Relaxed structures from a DFT study of SiCl4 adsorbed on fluorinated α-Al2O3(1-102), with 8.2 terminal F and 8.2 bridging F per nm²

They can include metastable forms and reference structures, such as a clean host or a free molecule. Learned potentials proposed many of the starting structures, and made any amorphous part.

A slab (Al60Cl4F40O70Si), relaxed in r2SCAN+rVV10 with the first 60 atoms held:
175
Lattice="10.7983 0 0 0.6738 11.2722 0 0 0 33" pbc="T T F"
F 8.85 0.266 5
F 0.411 1.904 5.001
F 4.666 2.52 5.001
F 7.024 4.159 5.001
F 0.482 4.775 5.001
F 2.84 6.413 5.001
F 7.095 7.029 5
F 9.453 8.667 5.001
F 2.911 9.284 5.001
F 5.269 10.922 5.001
F 1.98 0.335 6.452
F 6.678 0.714 6.452
F 8.594 2.59 6.452
F 2.493 2.968 6.452
F 4.409 4.844 6.452
F 9.107 5.222 6.452
F 11.023 7.099 6.452
F 4.922 7.477 6.452
F 6.838 9.353 6.452
F 0.738 9.731 6.452
Al 8.525 0.551 6.565
Al 0.829 1.789 6.566
Al 4.34 2.805 6.566
Al 7.442 4.043 6.566
Al 10.954 5.06 6.566
Al 3.258 6.297 6.566
Al 6.769 7.314 6.565
Al 9.871 8.552 6.565
Al 2.585 9.569 6.565
Al 5.686 10.806 6.566
O 10.213 0.896 7.395
O 4.372 1.134 7.395
O 6.029 3.15 7.395
O 10.986 3.389 7.395
O 1.844 5.405 7.395
O 6.801 5.643 7.395
O 8.458 7.659 7.395
O 2.617 7.898 7.395
O 4.273 9.914 7.395
O 9.231 10.152 7.395
Al 2.865 0.33 8.176
Al 6.187 1.45 8.176
Al 9.479 2.585 8.176
Al 2.002 3.704 8.176
Al 5.295 4.839 8.176
Al 8.616 5.959 8.176
Al 1.11 7.094 8.176
Al 4.431 8.213 8.176
Al 7.724 9.348 8.176
Al 11.045 10.468 8.176
O 8.004 1.367 8.489
O 1.796 1.802 8.488
O 3.819 3.622 8.489
O 8.411 4.057 8.489
O 10.433 5.876 8.489
O 4.226 6.311 8.489
O 6.248 8.13 8.489
O 10.84 8.565 8.489
O 2.063 10.385 8.489
O 6.655 10.82 8.489
O 5.485 1.725 9.85
O 10.099 2.154 9.843
O 1.315 3.98 9.849
O 1.727 6.67 9.849
O 5.91 4.42 9.853
O 7.917 6.238 9.852
O 3.738 8.493 9.854
O 8.336 8.918 9.851
O 10.348 10.736 9.852
O 4.144 11.176 9.853
Al 8.587 0.927 10.196
Al 1.112 2.06 10.197
Al 4.408 3.187 10.195
Al 7.724 4.298 10.189
Al 11.026 5.43 10.189
Al 3.538 6.55 10.193
Al 6.833 7.691 10.186
Al 10.157 8.809 10.189
Al 2.646 9.957 10.194
Al 5.956 11.082 10.191
O 7.088 0.088 10.91
O 1.229 0.349 10.927
O 2.919 2.349 10.915
O 7.831 2.589 10.858
O 9.53 4.607 10.899
O 3.668 4.856 10.924
O 5.347 6.864 10.922
O 10.273 7.109 10.92
O 1.157 9.11 10.921
O 6.09 9.37 10.92
Al 6.377 1.77 11.638
Al 9.649 2.883 11.602
Al 5.489 5.152 11.637
Al 8.773 6.256 11.626
Al 1.281 7.396 11.632
Al 4.588 8.537 11.617
Al 7.896 9.665 11.61
Al 11.195 10.799 11.633
Al 3.018 0.666 11.66
Al 2.175 4.001 11.665
O 4.838 0.543 11.977
O 9.435 0.956 11.969
O 0.667 2.796 11.973
O 5.288 3.229 11.976
O 7.295 5.052 12
O 1.095 5.485 11.963
O 3.098 7.309 11.981
O 7.699 7.736 11.978
O 9.701 9.537 11.979
O 3.509 9.992 11.977
O 8.909 3.127 13.201
O 6.936 1.314 13.339
O 2.809 3.586 13.333
O 4.808 5.427 13.348
O 9.373 5.865 13.338
O 5.174 8.125 13.341
O 7.214 9.906 13.345
O 1.004 10.295 13.333
O 2.336 0.904 13.386
O 0.599 7.636 13.36
Al 5.455 0.15 13.638
Al 4.584 3.499 13.64
Al 0.397 5.684 13.641
Al 3.717 6.881 13.645
Al 6.965 7.989 13.614
Al 10.315 9.085 13.625
Al 2.833 10.268 13.641
Al 8.825 1.392 13.737
Al 1.101 2.443 13.742
Al 7.972 4.518 13.684
O 10.573 1.437 14.383
O 4.742 1.81 14.437
O 6.397 3.825 14.443
O 0.642 4.103 14.388
O 2.976 8.586 14.448
O 4.629 10.586 14.429
O 9.583 10.775 14.431
O 2.245 6.107 14.455
O 7.123 6.385 14.452
O 8.82 8.31 14.492
Al 8.865 6.543 15.105
Al 8.108 9.951 15.063
Al 11.308 11.11 15.06
Al 3.284 0.959 15.178
Al 2.23 4.397 15.21
Al 5.732 5.421 15.203
Al 1.564 7.661 15.218
Al 4.657 8.925 15.247
Al 6.438 2.165 15.258
F 6.308 0.057 15.386
F 8.175 1.861 15.403
F 2.147 2.377 15.4
F 4.105 4.259 15.374
F 8.69 4.781 15.389
F 10.672 6.513 15.413
F 4.606 6.908 15.375
F 6.546 8.8 15.404
F 11.191 9.121 15.386
F 2.277 10.952 15.409
F 3.637 0.756 16.766
F 6.041 2.4 16.831
F 1.966 4.651 16.815
F 6.125 5.361 16.8
F 1.896 7.614 16.824
F 4.417 9.147 16.848
F 8.585 9.992 16.777
F 10.89 11.254 16.791
Cl 8.449 7.109 17.342
Al 9.695 10.707 17.966
Cl 8.474 3.902 18.42
F 8.338 0.759 18.62
F 10.264 9.439 18.821
Si 9.093 5.729 18.891
Cl 11.063 5.929 18.965
Cl 8.135 6.487 20.477

A slab (Al60Cl4F40O70Si), relaxed in r2SCAN+rVV10 with the first 60 atoms held:
175
Lattice="10.7983 0 0 0.6738 11.2722 0 0 0 33" pbc="T T F"
F 8.85 0.266 5
F 0.411 1.904 5.001
F 4.666 2.52 5.001
F 7.024 4.159 5.001
F 0.482 4.775 5.001
F 2.84 6.413 5.001
F 7.095 7.029 5
F 9.453 8.667 5.001
F 2.911 9.284 5.001
F 5.269 10.922 5.001
F 1.98 0.335 6.452
F 6.678 0.714 6.452
F 8.594 2.59 6.452
F 2.493 2.968 6.452
F 4.409 4.844 6.452
F 9.107 5.222 6.452
F 11.023 7.099 6.452
F 4.922 7.477 6.452
F 6.838 9.353 6.452
F 0.738 9.731 6.452
Al 8.525 0.551 6.565
Al 0.829 1.789 6.566
Al 4.34 2.805 6.566
Al 7.442 4.043 6.566
Al 10.954 5.06 6.566
Al 3.258 6.297 6.566
Al 6.769 7.314 6.565
Al 9.871 8.552 6.565
Al 2.585 9.569 6.565
Al 5.686 10.806 6.566
O 10.213 0.896 7.395
O 4.372 1.134 7.395
O 6.029 3.15 7.395
O 10.986 3.389 7.395
O 1.844 5.405 7.395
O 6.801 5.643 7.395
O 8.458 7.659 7.395
O 2.617 7.898 7.395
O 4.273 9.914 7.395
O 9.231 10.152 7.395
Al 2.865 0.33 8.176
Al 6.187 1.45 8.176
Al 9.479 2.585 8.176
Al 2.002 3.704 8.176
Al 5.295 4.839 8.176
Al 8.616 5.959 8.176
Al 1.11 7.094 8.176
Al 4.431 8.213 8.176
Al 7.724 9.348 8.176
Al 11.045 10.468 8.176
O 8.004 1.367 8.489
O 1.796 1.802 8.488
O 3.819 3.622 8.489
O 8.411 4.057 8.489
O 10.433 5.876 8.489
O 4.226 6.311 8.489
O 6.248 8.13 8.489
O 10.84 8.565 8.489
O 2.063 10.385 8.489
O 6.655 10.82 8.489
O 5.485 1.725 9.85
O 10.099 2.154 9.843
O 1.315 3.98 9.849
O 1.727 6.67 9.849
O 5.91 4.42 9.853
O 7.917 6.238 9.852
O 3.737 8.493 9.854
O 8.336 8.918 9.851
O 10.348 10.736 9.852
O 4.144 11.175 9.853
Al 8.587 0.927 10.196
Al 1.112 2.06 10.198
Al 4.408 3.187 10.195
Al 7.724 4.298 10.189
Al 11.026 5.43 10.189
Al 3.538 6.55 10.193
Al 6.833 7.691 10.186
Al 10.157 8.809 10.189
Al 2.646 9.957 10.194
Al 5.956 11.082 10.191
O 7.088 0.088 10.91
O 1.229 0.349 10.928
O 2.919 2.349 10.915
O 7.831 2.589 10.858
O 9.53 4.607 10.899
O 3.668 4.856 10.924
O 5.347 6.864 10.922
O 10.273 7.109 10.92
O 1.157 9.11 10.921
O 6.09 9.37 10.92
Al 6.377 1.77 11.639
Al 9.649 2.883 11.602
Al 5.488 5.152 11.638
Al 8.773 6.256 11.626
Al 1.281 7.396 11.633
Al 4.588 8.537 11.617
Al 7.896 9.665 11.61
Al 11.195 10.799 11.634
Al 3.018 0.666 11.66
Al 2.175 4.001 11.665
O 4.838 0.543 11.977
O 9.435 0.956 11.97
O 0.667 2.797 11.974
O 5.288 3.229 11.976
O 7.295 5.052 12.001
O 1.095 5.485 11.964
O 3.098 7.309 11.982
O 7.699 7.736 11.978
O 9.701 9.538 11.979
O 3.509 9.992 11.977
O 8.909 3.127 13.201
O 6.936 1.314 13.339
O 2.809 3.586 13.334
O 4.808 5.427 13.349
O 9.373 5.865 13.339
O 5.173 8.125 13.341
O 7.214 9.906 13.345
O 1.004 10.294 13.334
O 2.336 0.904 13.386
O 0.599 7.636 13.36
Al 5.455 0.149 13.638
Al 4.584 3.499 13.64
Al 0.397 5.684 13.642
Al 3.717 6.881 13.645
Al 6.965 7.989 13.614
Al 10.315 9.085 13.625
Al 2.833 10.268 13.642
Al 8.825 1.392 13.738
Al 1.101 2.443 13.743
Al 7.972 4.518 13.684
O 10.573 1.437 14.383
O 4.742 1.81 14.438
O 6.397 3.825 14.443
O 0.642 4.104 14.388
O 2.976 8.586 14.448
O 4.629 10.586 14.429
O 9.583 10.775 14.432
O 2.245 6.107 14.455
O 7.123 6.385 14.452
O 8.82 8.31 14.493
Al 8.865 6.544 15.105
Al 8.107 9.951 15.063
Al 11.308 11.11 15.061
Al 3.284 0.959 15.178
Al 2.23 4.397 15.209
Al 5.732 5.422 15.203
Al 1.564 7.66 15.22
Al 4.657 8.925 15.248
Al 6.438 2.165 15.258
F 6.308 0.057 15.386
F 8.175 1.861 15.403
F 2.147 2.377 15.4
F 4.106 4.259 15.374
F 8.69 4.782 15.39
F 10.672 6.514 15.413
F 4.606 6.909 15.375
F 6.546 8.8 15.404
F 11.191 9.121 15.386
F 2.276 10.952 15.41
F 3.636 0.756 16.767
F 6.041 2.399 16.831
F 1.968 4.651 16.814
F 6.124 5.362 16.8
F 1.896 7.613 16.825
F 4.416 9.147 16.849
F 8.585 9.992 16.777
F 10.889 11.254 16.792
Cl 8.449 7.109 17.343
Al 9.696 10.706 17.967
Cl 8.454 3.904 18.428
F 8.338 0.757 18.623
F 10.265 9.439 18.821
Si 9.089 5.727 18.892
Cl 11.061 5.913 18.957
Cl 8.147 6.5 20.481

A slab (Al60Cl4F40O70Si), relaxed in r2SCAN+rVV10 with the first 60 atoms held:
175
Lattice="10.7983 0 0 0.6738 11.2722 0 0 0 33" pbc="T T F"
F 8.85 0.266 5
F 0.411 1.904 5.001
F 4.666 2.52 5.001
F 7.024 4.159 5.001
F 0.482 4.775 5.001
F 2.84 6.413 5.001
F 7.095 7.029 5
F 9.453 8.667 5.001
F 2.911 9.284 5.001
F 5.269 10.922 5.001
F 1.98 0.335 6.452
F 6.678 0.714 6.452
F 8.594 2.59 6.452
F 2.493 2.968 6.452
F 4.409 4.844 6.452
F 9.107 5.222 6.452
F 11.023 7.099 6.452
F 4.922 7.477 6.452
F 6.838 9.353 6.452
F 0.738 9.731 6.452
Al 8.525 0.551 6.565
Al 0.829 1.789 6.566
Al 4.34 2.805 6.566
Al 7.442 4.043 6.566
Al 10.954 5.06 6.566
Al 3.258 6.297 6.566
Al 6.769 7.314 6.565
Al 9.871 8.552 6.565
Al 2.585 9.569 6.565
Al 5.686 10.806 6.566
O 10.213 0.896 7.395
O 4.372 1.134 7.395
O 6.029 3.15 7.395
O 10.986 3.389 7.395
O 1.844 5.405 7.395
O 6.801 5.643 7.395
O 8.458 7.659 7.395
O 2.617 7.898 7.395
O 4.273 9.914 7.395
O 9.231 10.152 7.395
Al 2.865 0.33 8.176
Al 6.187 1.45 8.176
Al 9.479 2.585 8.176
Al 2.002 3.704 8.176
Al 5.295 4.839 8.176
Al 8.616 5.959 8.176
Al 1.11 7.094 8.176
Al 4.431 8.213 8.176
Al 7.724 9.348 8.176
Al 11.045 10.468 8.176
O 8.004 1.367 8.489
O 1.796 1.802 8.488
O 3.819 3.622 8.489
O 8.411 4.057 8.489
O 10.433 5.876 8.489
O 4.226 6.311 8.489
O 6.248 8.13 8.489
O 10.84 8.565 8.489
O 2.063 10.385 8.489
O 6.655 10.82 8.489
O 5.485 1.726 9.85
O 10.099 2.154 9.843
O 1.315 3.981 9.849
O 1.727 6.671 9.849
O 5.91 4.42 9.853
O 7.917 6.238 9.852
O 3.738 8.493 9.854
O 8.337 8.918 9.851
O 10.348 10.736 9.852
O 4.144 11.176 9.853
Al 8.587 0.927 10.196
Al 1.112 2.06 10.198
Al 4.408 3.187 10.195
Al 7.724 4.299 10.19
Al 11.027 5.431 10.19
Al 3.538 6.551 10.193
Al 6.833 7.692 10.186
Al 10.157 8.809 10.189
Al 2.646 9.957 10.194
Al 5.956 11.083 10.191
O 7.088 0.089 10.91
O 1.229 0.35 10.928
O 2.919 2.349 10.915
O 7.832 2.59 10.858
O 9.53 4.607 10.899
O 3.668 4.856 10.925
O 5.347 6.864 10.922
O 10.273 7.109 10.92
O 1.157 9.11 10.921
O 6.09 9.37 10.92
Al 6.377 1.77 11.639
Al 9.649 2.883 11.602
Al 5.489 5.152 11.638
Al 8.773 6.257 11.626
Al 1.281 7.396 11.633
Al 4.588 8.538 11.617
Al 7.896 9.665 11.61
Al 11.195 10.8 11.634
Al 3.018 0.666 11.66
Al 2.175 4.002 11.665
O 4.838 0.543 11.978
O 9.436 0.957 11.97
O 0.667 2.797 11.974
O 5.288 3.229 11.977
O 7.295 5.052 12.001
O 1.095 5.486 11.964
O 3.098 7.31 11.982
O 7.699 7.736 11.978
O 9.701 9.538 11.979
O 3.509 9.993 11.978
O 8.909 3.128 13.201
O 6.936 1.315 13.339
O 2.809 3.586 13.334
O 4.808 5.427 13.349
O 9.373 5.865 13.339
O 5.174 8.126 13.342
O 7.214 9.906 13.345
O 1.004 10.295 13.334
O 2.336 0.904 13.386
O 0.599 7.636 13.36
Al 5.455 0.15 13.639
Al 4.584 3.5 13.641
Al 0.397 5.685 13.642
Al 3.717 6.882 13.646
Al 6.965 7.99 13.614
Al 10.316 9.086 13.626
Al 2.833 10.269 13.642
Al 8.825 1.393 13.738
Al 1.101 2.444 13.743
Al 7.972 4.518 13.685
O 10.573 1.438 14.384
O 4.742 1.81 14.438
O 6.398 3.825 14.444
O 0.642 4.104 14.388
O 2.976 8.587 14.449
O 4.629 10.586 14.43
O 9.584 10.776 14.432
O 2.245 6.107 14.456
O 7.123 6.386 14.452
O 8.821 8.31 14.493
Al 8.865 6.544 15.105
Al 8.108 9.952 15.063
Al 11.308 11.111 15.061
Al 3.284 0.959 15.178
Al 2.23 4.398 15.211
Al 5.732 5.422 15.203
Al 1.564 7.661 15.22
Al 4.657 8.926 15.248
Al 6.438 2.166 15.259
F 6.308 0.058 15.387
F 8.175 1.862 15.404
F 2.148 2.378 15.401
F 4.105 4.26 15.375
F 8.69 4.782 15.39
F 10.672 6.515 15.414
F 4.607 6.909 15.375
F 6.546 8.801 15.404
F 11.191 9.122 15.386
F 2.277 10.953 15.41
F 3.637 0.756 16.767
F 6.041 2.401 16.832
F 1.965 4.652 16.815
F 6.125 5.363 16.801
F 1.896 7.614 16.825
F 4.416 9.148 16.85
F 8.585 9.993 16.778
F 10.89 11.254 16.792
Cl 8.449 7.113 17.342
Al 9.695 10.708 17.967
Cl 8.468 3.909 18.428
F 8.338 0.761 18.62
F 10.262 9.441 18.824
Si 9.091 5.737 18.894
Cl 11.062 5.935 18.967
Cl 8.138 6.504 20.479

A slab (Al60Cl4F40O70Si), relaxed in r2SCAN+rVV10 with the first 60 atoms held:
175
Lattice="10.7983 0 0 0.6738 11.2722 0 0 0 33" pbc="T T F"
F 8.85 0.266 5
F 0.411 1.904 5.001
F 4.666 2.52 5.001
F 7.024 4.159 5.001
F 0.482 4.775 5.001
F 2.84 6.413 5.001
F 7.095 7.029 5
F 9.453 8.667 5.001
F 2.911 9.284 5.001
F 5.269 10.922 5.001
F 1.98 0.335 6.452
F 6.678 0.714 6.452
F 8.594 2.59 6.452
F 2.493 2.968 6.452
F 4.409 4.844 6.452
F 9.107 5.222 6.452
F 11.023 7.099 6.452
F 4.922 7.477 6.452
F 6.838 9.353 6.452
F 0.738 9.731 6.452
Al 8.525 0.551 6.565
Al 0.829 1.789 6.566
Al 4.34 2.805 6.566
Al 7.442 4.043 6.566
Al 10.954 5.06 6.566
Al 3.258 6.297 6.566
Al 6.769 7.314 6.565
Al 9.871 8.552 6.565
Al 2.585 9.569 6.565
Al 5.686 10.806 6.566
O 10.213 0.896 7.395
O 4.372 1.134 7.395
O 6.029 3.15 7.395
O 10.986 3.389 7.395
O 1.844 5.405 7.395
O 6.801 5.643 7.395
O 8.458 7.659 7.395
O 2.617 7.898 7.395
O 4.273 9.914 7.395
O 9.231 10.152 7.395
Al 2.865 0.33 8.176
Al 6.187 1.45 8.176
Al 9.479 2.585 8.176
Al 2.002 3.704 8.176
Al 5.295 4.839 8.176
Al 8.616 5.959 8.176
Al 1.11 7.094 8.176
Al 4.431 8.213 8.176
Al 7.724 9.348 8.176
Al 11.045 10.468 8.176
O 8.004 1.367 8.489
O 1.796 1.802 8.488
O 3.819 3.622 8.489
O 8.411 4.057 8.489
O 10.433 5.876 8.489
O 4.226 6.311 8.489
O 6.248 8.13 8.489
O 10.84 8.565 8.489
O 2.063 10.385 8.489
O 6.655 10.82 8.489
O 10.099 2.154 9.846
O 1.317 3.974 9.848
O 7.915 6.235 9.849
O 1.733 6.669 9.848
O 8.331 8.92 9.846
O 10.35 10.744 9.848
O 5.483 1.725 9.851
O 5.912 4.418 9.853
O 3.736 8.495 9.858
O 4.14 11.175 9.859
Al 8.587 0.93 10.197
Al 1.112 2.061 10.198
Al 4.412 3.187 10.197
Al 7.726 4.295 10.192
Al 11.026 5.422 10.186
Al 3.548 6.548 10.195
Al 6.83 7.69 10.184
Al 10.152 8.81 10.183
Al 2.644 9.959 10.196
Al 5.952 11.089 10.191
O 7.085 0.094 10.911
O 1.232 0.352 10.935
O 2.923 2.348 10.923
O 7.833 2.588 10.866
O 9.532 4.601 10.897
O 3.674 4.853 10.926
O 5.345 6.865 10.923
O 10.27 7.106 10.91
O 1.155 9.113 10.918
O 6.08 9.376 10.919
Al 6.379 1.769 11.65
Al 9.647 2.882 11.614
Al 5.499 5.15 11.639
Al 8.764 6.256 11.619
Al 1.292 7.389 11.612
Al 4.584 8.543 11.623
Al 7.875 9.67 11.605
Al 11.197 10.809 11.633
Al 3.018 0.664 11.674
Al 2.19 3.991 11.672
O 1.103 5.468 11.95
O 9.686 9.553 11.943
O 4.836 0.546 11.99
O 9.439 0.964 11.981
O 0.672 2.789 11.981
O 5.299 3.229 11.984
O 7.299 5.053 12.005
O 3.106 7.308 11.989
O 7.682 7.737 11.961
O 3.499 9.993 12.001
O 8.915 3.138 13.219
O 2.838 3.595 13.345
O 4.834 5.426 13.348
O 9.362 5.857 13.323
O 0.609 7.617 13.306
O 7.199 9.917 13.345
O 0.981 10.286 13.346
O 2.33 0.912 13.405
O 6.938 1.317 13.351
O 5.166 8.132 13.358
Al 10.292 9.072 13.545
Al 0.359 5.637 13.593
Al 3.751 6.868 13.644
Al 6.98 7.989 13.616
Al 5.462 0.152 13.653
Al 1.101 2.424 13.749
Al 4.615 3.512 13.654
Al 7.995 4.548 13.715
Al 2.803 10.271 13.668
Al 8.817 1.398 13.756
O 10.568 1.443 14.427
O 0.666 4.085 14.366
O 8.786 8.305 14.374
O 4.622 10.587 14.448
O 9.575 10.803 14.442
O 4.756 1.81 14.455
O 6.42 3.838 14.474
O 2.303 6.112 14.47
O 7.143 6.4 14.487
O 2.934 8.58 14.512
Al 8.12 9.941 15.077
Al 11.265 11.139 15.142
Al 3.297 0.966 15.192
Al 2.252 4.391 15.191
Al 8.891 6.603 15.176
Al 1.516 7.594 15.155
F 11.003 8.952 15.243
Al 6.445 2.175 15.292
Al 5.77 5.43 15.254
F 10.782 6.402 15.283
Al 4.664 8.927 15.257
F 6.339 0.043 15.429
F 8.175 1.888 15.422
F 2.18 2.405 15.423
F 4.136 4.271 15.396
F 8.721 4.849 15.443
F 4.622 6.903 15.385
F 6.532 8.806 15.422
F 2.253 10.946 15.406
F 8.76 9.683 16.69
F 3.619 0.727 16.78
F 5.988 2.436 16.842
F 1.974 4.825 16.763
F 6.22 5.458 16.835
F 9.279 7.367 16.76
F 4.293 9.078 16.846
F 11.025 10.574 16.823
F 1.18 7.901 16.899
Al 10.337 8.86 17.256
Cl 10.837 2.346 17.676
Cl 8.262 4.114 18.713
Cl 8.14 0.815 18.825
F 10.292 8.855 18.877
Si 9.326 2.439 19.045
Cl 10.127 2.45 20.892

A slab (Al60Cl4F40O70Si), relaxed in r2SCAN+rVV10 with the first 60 atoms held:
175
Lattice="10.7983 0 0 0.6738 11.2722 0 0 0 33" pbc="T T F"
F 8.85 0.266 5
F 0.411 1.904 5.001
F 4.666 2.52 5.001
F 7.024 4.159 5.001
F 0.482 4.775 5.001
F 2.84 6.413 5.001
F 7.095 7.029 5
F 9.453 8.667 5.001
F 2.911 9.284 5.001
F 5.269 10.922 5.001
F 1.98 0.335 6.452
F 6.678 0.714 6.452
F 8.594 2.59 6.452
F 2.493 2.968 6.452
F 4.409 4.844 6.452
F 9.107 5.222 6.452
F 11.023 7.099 6.452
F 4.922 7.477 6.452
F 6.838 9.353 6.452
F 0.738 9.731 6.452
Al 8.525 0.551 6.565
Al 0.829 1.789 6.566
Al 4.34 2.805 6.566
Al 7.442 4.043 6.566
Al 10.954 5.06 6.566
Al 3.258 6.297 6.566
Al 6.769 7.314 6.565
Al 9.871 8.552 6.565
Al 2.585 9.569 6.565
Al 5.686 10.806 6.566
O 10.213 0.896 7.395
O 4.372 1.134 7.395
O 6.029 3.15 7.395
O 10.986 3.389 7.395
O 1.844 5.405 7.395
O 6.801 5.643 7.395
O 8.458 7.659 7.395
O 2.617 7.898 7.395
O 4.273 9.914 7.395
O 9.231 10.152 7.395
Al 2.865 0.33 8.176
Al 6.187 1.45 8.176
Al 9.479 2.585 8.176
Al 2.002 3.704 8.176
Al 5.295 4.839 8.176
Al 8.616 5.959 8.176
Al 1.11 7.094 8.176
Al 4.431 8.213 8.176
Al 7.724 9.348 8.176
Al 11.045 10.468 8.176
O 8.004 1.367 8.489
O 1.796 1.802 8.488
O 3.819 3.622 8.489
O 8.411 4.057 8.489
O 10.433 5.876 8.489
O 4.226 6.311 8.489
O 6.248 8.13 8.489
O 10.84 8.565 8.489
O 2.063 10.385 8.489
O 6.655 10.82 8.489
O 5.484 1.725 9.849
O 10.1 2.152 9.842
O 1.315 3.981 9.849
O 1.727 6.671 9.849
O 5.91 4.42 9.852
O 7.916 6.238 9.852
O 3.74 8.493 9.854
O 8.334 8.919 9.852
O 10.348 10.736 9.851
O 4.144 11.175 9.854
Al 8.589 0.925 10.195
Al 1.112 2.058 10.198
Al 4.405 3.185 10.192
Al 7.727 4.301 10.191
Al 11.023 5.432 10.19
Al 3.538 6.553 10.192
Al 6.835 7.693 10.187
Al 10.155 8.809 10.189
Al 2.646 9.954 10.193
Al 5.956 11.081 10.191
O 7.088 0.09 10.913
O 1.231 0.347 10.929
O 2.919 2.35 10.918
O 7.832 2.589 10.858
O 9.528 4.604 10.894
O 3.669 4.858 10.927
O 5.347 6.866 10.925
O 10.27 7.109 10.915
O 1.158 9.11 10.918
O 6.09 9.371 10.923
Al 6.38 1.769 11.634
Al 9.648 2.883 11.6
Al 5.495 5.152 11.627
Al 8.772 6.259 11.632
Al 1.277 7.395 11.632
Al 4.596 8.536 11.623
Al 7.896 9.664 11.617
Al 11.196 10.793 11.636
Al 3.017 0.663 11.659
Al 2.168 4.008 11.663
O 4.839 0.544 11.977
O 9.436 0.954 11.969
O 0.668 2.794 11.97
O 5.289 3.228 11.971
O 7.293 5.053 12.005
O 1.089 5.487 11.964
O 3.1 7.314 11.978
O 7.693 7.736 11.98
O 9.701 9.538 11.976
O 3.514 9.989 11.982
O 8.914 3.123 13.2
O 6.932 1.325 13.346
O 2.809 3.593 13.334
O 4.805 5.434 13.345
O 9.358 5.861 13.332
O 0.6 7.638 13.347
O 7.214 9.912 13.348
O 1.005 10.289 13.335
O 2.337 0.905 13.385
O 5.184 8.115 13.365
Al 5.457 0.137 13.633
Al 4.574 3.47 13.618
Al 0.356 5.695 13.642
Al 3.698 6.901 13.641
Al 7 7.987 13.637
Al 10.306 9.072 13.626
Al 2.828 10.261 13.642
Al 8.838 1.387 13.737
Al 1.091 2.441 13.738
Al 8.022 4.543 13.696
O 10.579 1.427 14.382
O 4.739 1.809 14.428
O 6.405 3.835 14.433
O 0.635 4.105 14.369
O 4.629 10.59 14.429
O 9.584 10.772 14.433
O 2.261 6.108 14.451
O 7.11 6.381 14.501
O 8.807 8.31 14.471
O 2.985 8.574 14.454
Al 5.693 5.418 15.063
Al 8.118 9.941 15.096
Al 11.307 11.099 15.067
Al 3.275 0.958 15.168
Al 6.457 2.146 15.208
Al 2.215 4.405 15.183
Al 1.554 7.642 15.239
Al 4.671 8.938 15.24
Al 8.84 6.578 15.298
F 6.311 0.075 15.388
F 8.187 1.86 15.399
F 2.148 2.384 15.394
F 4.127 4.271 15.371
F 8.687 4.767 15.399
F 10.712 6.506 15.379
F 4.636 6.861 15.422
F 6.544 8.823 15.411
F 11.196 9.114 15.388
F 2.287 10.951 15.408
F 10.23 0.001 16.789
F 3.655 0.788 16.758
F 6.05 2.496 16.77
F 1.972 4.661 16.791
F 6.015 5.213 16.849
F 1.942 7.607 16.83
F 4.418 9.138 16.843
F 8.597 10.05 16.798
Cl 8.535 7.102 17.327
Al 9.656 10.854 17.972
F 8.256 0.972 18.419
Si 5.786 4.989 18.521
Cl 4.181 3.848 18.738
F 10.243 9.754 19.014
Cl 7.481 4.171 19.149
Cl 5.456 6.855 19.14
